Relaxed structures: amorphous Hf55Nb39La6 oxide

A learned potential made each cell by melting and quenching, and DFT then relaxed it at 0 K.

A cell of the glass, with its volume free (Hf17La2Nb12O67), relaxed in r2SCAN+rVV10:
98
Lattice="10.8429 0 0 0 10.8429 0 0 0 10.8429" pbc="T T T"
O 3.582 5.072 0.244
O 7.497 7.648 0.41
Nb 7.296 0.729 0.468
O 6.955 2.749 0.483
Hf 5.281 4.087 0.561
Hf 2.152 6.404 0.646
Hf 5.632 8.48 0.589
O 9.069 0.354 0.9
La 9.552 8.61 0.918
Nb 2.381 9.482 0.923
O 0.724 10.68 0.975
O 4.158 9.83 1.417
O 5.27 6.776 1.755
O 7.026 9.762 1.779
O 0.188 2.249 1.907
O 1.408 5.08 1.967
O 9.504 6.569 2.084
O 2.12 7.919 2.127
O 6.749 1.248 2.312
O 2.773 2.698 2.418
O 5.254 3.438 2.438
O 8.64 3.654 2.494
Hf 0.155 0.4 2.953
Nb 1.3 3.52 2.973
O 2.191 10.419 2.953
La 4.187 1.012 3.124
Nb 8.944 5.359 3.273
Hf 6.956 3.105 3.378
O 6.934 5.264 3.462
O 0.06 9.29 3.494
Nb 5.231 6.418 3.595
Nb 7.255 10.484 3.582
O 9.079 0.769 3.837
O 10.565 4.533 3.969
O 3.81 7.825 3.996
Nb 1.807 8.582 4.029
O 8.165 8.971 4.002
O 5.55 10.013 4.219
O 0.643 1.839 4.328
O 4.199 5.138 4.371
O 0.964 6.974 4.574
O 6.447 1.511 4.67
O 6.226 7.431 4.792
O 1.922 3.986 5.002
O 3.382 1.395 5.115
O 8.925 6.118 5.127
O 7.995 3.451 5.297
Hf 9.609 2.046 5.414
Nb 0.531 5.455 5.676
Hf 4.68 8.699 5.687
O 2.552 9.252 5.653
Hf 8.04 7.946 5.823
Hf 1.9 2.006 6.134
O 5.291 3.524 6.273
O 9.5 9.075 6.326
O 10.337 3.784 6.43
Hf 3.72 4.855 6.359
Nb 6.489 2.15 6.523
O 0.045 1.046 6.602
O 8.331 1.043 6.631
O 4.429 6.87 6.592
O 6.548 9.148 6.58
O 1.937 5.783 6.793
Hf 8.628 4.88 6.918
O 10.348 6.23 7.189
O 7.584 6.602 7.401
O 2.685 3.34 7.465
O 2.426 0.653 7.552
O 5.667 0.906 7.565
Hf 9.664 10.517 7.652
O 7.463 3.362 7.817
O 4.29 9.272 7.778
O 0.492 9.252 8.133
Nb 2.337 9.822 8.175
O 4.158 5.198 8.439
O 2.372 7.769 8.362
Hf 6.293 10.01 8.409
Hf 4.211 7.175 8.616
Hf 0.497 7.124 8.759
O 8.189 9.681 8.758
O 8.892 4.956 8.975
O 10.481 0.582 9.339
O 5.979 7.946 9.323
Hf 2.867 3.857 9.432
O 7.708 1.401 9.519
Hf 7.762 6.689 9.485
Nb 7.97 3.357 9.745
O 1.421 5.56 9.748
O 9.596 7.428 9.712
O 2.599 10.209 9.98
O 1.558 2.489 10.197
O 4.432 2.865 10.157
O 6.772 5.004 10.282
O 5.988 10.391 10.432
O 9.63 2.989 10.512
O 3.712 7.781 10.714
Nb 0.082 1.588 10.762
O 1.024 8.046 10.787

A cell of the glass, with its volume free (Hf17La2Nb12O67), relaxed in r2SCAN+rVV10:
98
Lattice="10.8333 0 0 0 10.8333 0 0 0 10.8333" pbc="T T T"
Hf 0.132 8.94 0.07
O 3.476 8.676 0.238
Hf 8.281 2.06 0.317
Hf 3.994 4.451 0.281
Hf 9.489 5.892 0.341
O 4.535 2.435 0.526
O 8.478 4.036 0.784
O 9.24 7.997 0.771
O 10.066 1.425 0.908
O 1.31 10.489 0.875
O 5.481 7.314 1.066
Nb 7.229 8.086 1.311
O 1.576 2.237 1.47
O 4.258 0.209 1.574
O 7.76 6.189 1.635
Nb 2.993 9.737 1.647
O 7.719 9.974 1.59
O 3.012 5.34 1.753
O 7.006 2.327 1.881
O 1.046 8.249 1.941
O 5.353 4.24 2.011
O 10.459 5.875 2.22
Nb 7.238 4.367 2.333
Nb 0.432 0.951 2.504
Hf 5.108 1.834 2.541
O 10.043 10.338 2.661
La 1.471 4.215 2.998
O 10.538 2.631 3.092
O 6.558 8.394 3.082
La 4.54 6.476 3.152
Nb 10.757 7.458 3.213
O 3.731 8.853 3.252
O 2.108 10.813 3.272
Nb 8.229 9.993 3.422
O 6.099 0.228 3.485
O 3.471 2.631 3.559
O 9.05 8.171 3.566
O 8.302 3.753 3.756
O 6.512 5.456 3.872
O 8.516 0.904 4.292
O 5.767 2.537 4.512
O 0.84 6.293 4.459
Hf 5.322 9.347 4.557
O 0.353 0.839 4.677
O 0.485 8.84 4.741
O 3.354 5.05 4.804
Hf 9.731 2.556 4.941
Nb 1.585 10.199 5.022
Nb 4.129 3.413 5.23
O 7.308 9.709 5.186
O 4.861 7.546 5.345
O 0.91 3.467 5.362
Hf 6.763 0.899 5.485
Hf 7.423 4.687 5.485
O 9.515 4.559 5.752
O 4.989 10.811 5.858
O 7.781 2.633 6.026
Hf 0.518 5.308 6.222
O 7.628 6.569 6.155
O 2.71 9.034 6.352
O 3.213 2.562 6.548
O 5.536 4.312 6.473
O 1.68 0.283 6.78
O 10.108 1.944 6.901
Hf 3.732 7.276 6.92
Hf 1.265 2.292 7.193
O 2.13 6.18 7.365
O 10.302 6.633 7.423
O 7.488 0.64 7.743
Nb 8.517 6.848 7.747
O 7.784 4.573 7.759
O 8.106 8.696 7.87
Hf 8.438 2.524 7.953
O 0.783 4.117 7.958
O 5.308 6.491 8.075
Nb 2.629 10.114 8.191
O 3.936 8.591 8.443
Nb 5.94 4.636 8.48
O 4.568 3.403 8.83
O 4.002 0.326 8.949
O 1.471 1.481 9.016
O 1.312 9.397 9.193
Nb 7.782 10.038 9.172
O 6.925 2.902 9.412
Hf 1.452 5.519 9.365
O 9.573 2.379 9.55
O 8.312 6.334 9.554
Hf 5.216 1.667 9.726
O 9.431 10.08 9.89
O 3.272 6.16 9.967
Hf 4.811 7.461 9.994
O 2.299 3.837 10.229
O 5.675 5.355 10.249
O 6.682 8.713 10.173
O 6.904 0.611 10.338
O 0.357 7.025 10.258
Hf 0.667 2.533 10.498
O 10.825 4.513 10.526

A cell of the glass, with its volume free (Hf17La2Nb12O67), relaxed in r2SCAN+rVV10:
98
Lattice="10.8112 0 0 0 10.8112 0 0 0 10.8112" pbc="T T T"
O 3.204 9.27 0.249
O 4.765 3.098 0.455
O 8.76 7.689 0.524
O 6.058 8.049 0.481
O 0.739 8.432 0.804
O 1.669 5.904 1.337
Hf 1.711 10.344 1.329
La 7.315 0.425 1.413
O 10.297 10.531 1.441
O 3.168 1.226 1.475
O 5.798 5.162 1.465
Hf 7.141 6.671 1.543
O 7.16 2.755 1.648
Nb 10.7 5.468 1.609
O 3.935 7.258 1.731
Nb 9.818 8.72 1.749
O 5.329 10.29 1.865
O 10.641 3.718 2.108
O 8.577 5.319 2.127
O 3.307 3.782 2.547
Hf 5.505 3.492 2.727
Nb 4.65 8.839 2.672
Hf 8.654 3.424 2.795
O 10.236 7.02 2.758
O 8.33 9.365 2.77
O 1.132 0.879 2.88
Hf 3.004 5.773 2.88
O 2.825 9.454 3.015
O 6.359 7.773 3.128
O 9.021 1.429 3.194
Hf 2.816 1.948 3.338
O 0.097 9.192 3.535
Nb 10.381 0.191 3.826
O 4.764 1.931 3.833
O 4.887 5.172 3.85
O 1.159 5.546 3.951
O 7.119 3.335 4.1
O 6.772 0.397 4.304
O 3.467 7.215 4.318
O 4.952 9.473 4.52
O 1.812 3.071 4.739
Hf 7.338 9.126 4.734
O 9.604 3.463 4.788
Hf 10.727 7.386 4.771
O 2.934 0.444 4.965
O 8.971 10.553 5.189
Hf 8.014 1.691 5.292
Nb 0.37 4.262 5.346
O 8.984 8.02 5.286
Hf 2.998 9.039 5.29
O 0.339 0.852 5.391
Nb 5.031 6.106 5.505
Hf 5.063 0.571 5.559
O 6.278 7.497 5.728
O 1.152 8.552 5.863
O 10.702 5.863 6.117
O 6.204 4.87 6.269
Hf 1.961 1.726 6.4
O 6.369 1.943 6.42
O 6.577 9.965 6.525
O 3.909 2.097 6.617
O 3.723 4.938 6.593
O 3.95 7.379 6.77
O 3.944 9.922 6.934
O 0.751 3.392 7.104
O 8.853 1.593 7.16
Hf 5.278 3.433 7.294
La 10.357 9.915 7.395
Hf 5.658 8.494 7.553
O 1.606 0.391 7.718
O 7.482 7.734 8.241
O 9.181 5.123 8.279
Nb 3.435 5.924 8.3
O 1.536 5.706 8.687
O 5.245 6.62 8.788
O 10.085 7.688 8.809
O 4.051 4.084 8.881
Nb 8.546 1.535 9.045
O 6.469 3.606 8.967
Hf 0.117 4.138 8.999
O 1.128 9.247 9.018
Hf 2.944 10.172 8.965
O 2.908 7.701 9.087
O 3.924 1.222 9.21
Nb 8.56 6.597 9.173
O 4.908 9.257 9.245
O 9.444 10.803 9.316
O 9.67 2.829 9.818
Hf 0.97 7.478 9.817
O 7.08 1.091 10.048
O 1.663 3.265 10.041
Nb 5.533 4.593 10.291
O 1.82 0.548 10.413
O 7.252 5.731 10.416
Nb 3.08 2.144 10.538
O 10.415 5.633 10.528
O 3.878 5.833 10.485
Nb 4.381 7.785 10.549

A cell of the glass, with its volume free (Hf17La2Nb12O67), relaxed in r2SCAN+rVV10:
98
Lattice="10.84 0 0 0 10.84 0 0 0 10.84" pbc="T T T"
O 9.656 7.742 0.041
O 7.323 1.737 0.167
Nb 2.856 6.081 0.216
O 8.98 10.101 0.343
O 4.712 1.434 0.387
O 7.099 4.656 0.446
O 4.976 6.827 0.527
Hf 8.71 5.991 0.579
O 3.919 9.455 0.606
O 1.684 3.062 1.177
O 4.1 4.41 1.16
O 10.448 5.143 1.349
Nb 5.689 8.55 1.299
Nb 10.14 8.951 1.51
Hf 8.278 0.739 1.601
O 9.6 2.719 1.585
O 7.294 7.467 1.568
O 1.118 9.057 1.574
Hf 3.567 2.445 1.655
O 2.395 0.665 1.889
Hf 0.549 1.443 1.893
Nb 5.84 4.912 1.864
O 2.421 6.366 2.087
O 7.079 10.07 2.378
O 10.132 10.786 2.429
Hf 2.917 9.574 2.492
O 6.092 3.239 2.584
O 8.298 5.317 2.554
O 4.753 8.757 2.867
O 9.453 8.028 2.951
Hf 9.931 4.096 3.137
O 5.896 6.039 3.32
O 8.141 1.243 3.584
O 0.284 2.442 3.609
O 3.62 2.544 3.6
Hf 7.75 6.979 3.619
O 0.289 5.505 3.941
Nb 1.918 6.353 3.913
O 2.128 8.28 3.982
O 3.17 10.731 4.157
O 5.65 0.896 4.336
Hf 6.98 2.697 4.427
O 3.225 5.124 4.404
Hf 7.126 10.396 4.428
O 8.611 3.967 4.735
O 6.766 8.356 4.757
La 0.732 0.754 5.23
Nb 3.486 3.428 5.266
O 5.599 3.851 5.291
O 8.749 6.698 5.363
Nb 4.264 0.125 5.724
O 0.337 9.13 5.84
O 8.7 10.242 5.769
O 1.904 2.782 5.852
O 4.037 8.757 5.888
O 1.84 6.667 5.953
Nb 2.127 8.562 6.234
O 7.306 1.956 6.283
O 5.99 10.265 6.322
O 4.407 1.852 6.456
Nb 9.141 5.102 6.57
Hf 5.846 8.179 6.644
O 2.48 10.628 6.565
O 10.644 4.168 6.684
Hf 9.459 8.389 6.699
O 3.816 4.239 7.107
O 10.491 0.946 7.177
O 5.848 6.222 7.237
Hf 5.72 3.503 7.285
Hf 8.387 0.726 7.408
O 7.806 4.195 7.563
O 9.937 6.563 7.56
O 7.608 8.32 7.591
La 1.739 5.072 7.804
O 2.144 8.224 8.034
O 9.691 9.504 8.379
O 4.877 8.169 8.633
O 6.227 2.055 8.686
O 7.359 10.643 8.827
O 9.086 1.983 8.884
O 4.418 10.779 8.856
Nb 0.348 1.173 8.957
O 1.051 2.879 8.979
O 5.932 4.443 9.139
Nb 5.582 6.368 9.125
O 3.747 5.758 9.346
O 1.653 10.732 9.348
Hf 3.124 9.314 9.478
Hf 8.181 8.898 9.591
Hf 7.666 3.311 9.698
O 7.333 6.942 9.833
Nb 5.774 0.605 9.883
O 9.278 4.564 9.973
O 1.398 5.173 10.229
O 2.359 7.719 10.547
O 6.384 9.654 10.708
O 10.743 1.43 10.793
Hf 0.099 3.705 10.807

A cell of the glass, with its volume free (Hf18LaNb13O70), relaxed in r2SCAN+rVV10:
102
Lattice="10.7588 0 0 0 10.7588 0 0 0 10.7588" pbc="T T T"
O 3.885 7.784 0.131
O 2.639 4.216 0.39
Nb 7.662 8.745 0.421
O 4.573 0.592 0.584
O 8.324 6.747 0.635
O 0.928 6.253 0.778
Hf 9.853 2.54 1.029
Hf 3.345 2.236 1.224
O 9.189 9.33 1.151
O 7.876 1.774 1.35
O 6.645 5.039 1.326
O 5.361 2.766 1.462
O 0.881 10.013 1.529
O 9.061 4.414 1.598
O 6.132 8.312 1.603
O 0.829 3.351 1.923
Hf 0.09 7.968 1.853
Nb 4.204 7.982 1.88
Hf 2.095 5.219 2.178
O 4.012 6.064 2.316
O 2.19 8.046 2.394
Nb 8.092 5.842 2.536
O 2.267 1.301 2.747
O 3.424 3.65 2.677
Hf 5.34 4.342 2.78
O 3.902 9.825 2.758
O 9.892 1.799 2.931
O 8.988 7.524 2.9
O 0.432 6.254 3.156
Nb 7.703 1.371 3.298
Hf 1.907 10.093 3.278
O 8.276 10.251 3.496
O 6.043 0.658 3.564
O 6.513 5.956 3.633
Nb 0.841 2.496 3.729
O 7.1 3.271 3.723
O 0.12 9.063 3.666
O 1.715 4.484 4.126
O 8.959 5.324 4.251
O 4.913 8.123 4.449
Nb 9.069 8.871 4.423
O 0.769 0.774 4.609
Hf 4.818 10.118 4.599
O 4.497 4.682 4.759
O 10.344 3.46 4.851
Nb 0.129 5.493 4.884
O 8.408 1.569 5.161
O 2.598 9.635 5.185
O 3.896 1.042 5.309
O 7.722 7.828 5.308
Hf 8.209 3.724 5.488
Hf 5.905 6.81 5.517
O 10.521 7.397 5.514
O 2.125 2.827 5.727
Nb 3.102 4.499 5.918
O 1.842 5.968 6.035
O 9.265 9.92 5.978
Hf 1.974 0.806 6.283
O 7.181 5.318 6.323
O 5.9 10.486 6.405
O 6.402 2.951 6.533
Nb 1.397 8.321 6.468
O 9.95 5.036 6.701
Nb 9.334 0.908 6.808
Hf 5.051 1.551 6.903
O 4.577 5.939 6.926
O 0.817 9.998 6.968
O 8.794 2.822 7.265
O 3.008 8.102 7.299
O 0.252 1.7 7.405
O 4.089 3.538 7.449
O 6.074 7.88 7.408
La 8.761 7.055 7.45
O 3.239 0.979 7.793
Hf 6.067 4.494 7.892
O 0.399 7.675 7.977
O 8.285 0.29 8.124
Hf 10.375 3.679 8.185
Hf 6.572 9.782 8.331
O 1.607 3.91 8.412
Hf 4.3 7.335 8.608
O 5.64 0.917 8.769
O 7.416 5.709 8.812
O 2.489 6.262 9.125
O 4.774 9.28 9.103
O 10.098 5.632 9.262
O 7.891 8.449 9.265
Nb 3.223 4.165 9.367
O 4.768 5.347 9.363
O 2.041 9.746 9.368
Hf 3.638 0.196 9.588
O 6.704 3.37 9.641
Nb 0.764 6.754 9.671
O 3.986 2.518 9.885
O 9.427 3.416 9.967
O 10.187 1.014 10.464
Hf 7.976 4.836 10.48
O 0.175 8.385 10.492
Nb 0.698 10.419 10.504
O 6.964 10.416 10.52
Hf 6.239 1.645 10.722
O 2.049 1.064 10.755

A cell of the glass, with its volume free (Hf17La2Nb12O67), relaxed in r2SCAN+rVV10:
98
Lattice="10.6867 0 0 0 10.6867 0 0 0 10.6867" pbc="T T T"
Hf 1.173 5.974 0.249
O 9.942 5.095 0.318
O 2.698 7.373 0.434
O 5.97 1.817 0.513
O 9.692 10.298 0.64
Hf 8.213 6.288 0.846
O 1.821 9.705 0.973
Nb 0.681 0.609 1.182
O 2.419 4.642 1.191
O 7.806 3.67 1.444
O 7.59 8.207 1.443
O 2.245 1.805 1.494
O 6.221 6.021 1.522
Hf 5.612 7.953 1.559
O 10.648 2.617 1.767
Hf 4.419 4.992 1.835
O 0.631 7.138 1.922
O 4.285 9.432 2.01
Nb 6.685 2.345 2.154
Hf 2.435 8.158 2.395
O 4.024 6.868 2.538
Nb 1.733 3.243 2.607
O 5.281 3.423 2.625
O 0.294 0.147 2.84
O 8.873 5.746 2.797
La 8.786 9.81 2.787
O 8.448 1.599 2.863
Hf 9.26 3.595 2.945
O 0.405 4.556 3.193
O 6.489 0.435 3.581
O 3.942 1.222 3.603
O 3.241 4.401 3.565
O 5.996 8.313 3.692
Hf 10.505 6.494 3.778
Hf 4.675 10.079 3.861
O 1.878 6.645 4.089
O 2.811 9.214 4.145
O 7.296 3.242 4.16
O 1.821 2.458 4.335
O 9.965 8.373 4.306
O 9.735 3.054 4.902
O 9.055 0.131 5.011
Nb 7.552 1.356 4.972
O 5.302 5.61 4.951
Nb 3.099 5.601 5.108
Nb 3.492 1.986 5.235
Nb 5.85 7.499 5.426
O 5.479 2.107 5.46
O 10.156 5.656 5.655
O 5.031 9.247 5.843
O 3.73 7.209 5.854
O 7.586 7.822 5.916
Hf 6.005 3.968 6.021
O 3.459 0.418 6.139
Hf 10.088 9.352 6.131
O 3.829 3.815 6.243
Hf 2.788 9.111 6.229
O 7.691 5.174 6.337
O 1.108 7.974 6.29
Nb 9.268 4.024 6.389
O 1.852 5.184 6.523
O 7.135 0.309 6.578
O 7.679 2.73 6.56
O 1.077 10.41 6.59
O 1.781 2.314 7.365
Hf 0.516 6.454 7.443
O 5.857 6.98 7.516
O 9.673 7.863 7.514
O 9.852 2.682 7.728
Hf 7.976 6.741 7.793
O 9.568 10.659 7.791
Hf 8.076 1.336 8.126
O 5.845 4.258 8.078
O 9.594 5.224 8.14
O 3.404 8.83 8.148
Nb 2.724 3.907 8.16
Nb 0.931 0.844 8.257
La 5.694 9.713 8.291
O 5.907 1.456 8.491
O 3.465 5.578 8.618
O 7.616 8.533 8.689
O 3.797 2.836 9.148
O 2.392 0.306 9.181
O 1.177 7.091 9.212
O 0.409 9.577 9.24
O 1.153 4.368 9.261
Hf 5.277 6.153 9.279
O 7.893 2.989 9.468
O 7.78 0.051 9.646
Nb 5.811 2.955 9.559
Hf 9.886 3.575 9.648
O 7.341 5.986 9.647
Nb 9.177 9.338 9.623
Hf 2.198 8.849 9.763
O 0.077 1.708 9.898
O 5.2 7.94 10.235
O 9.388 7.652 10.438
O 5.039 4.513 10.604
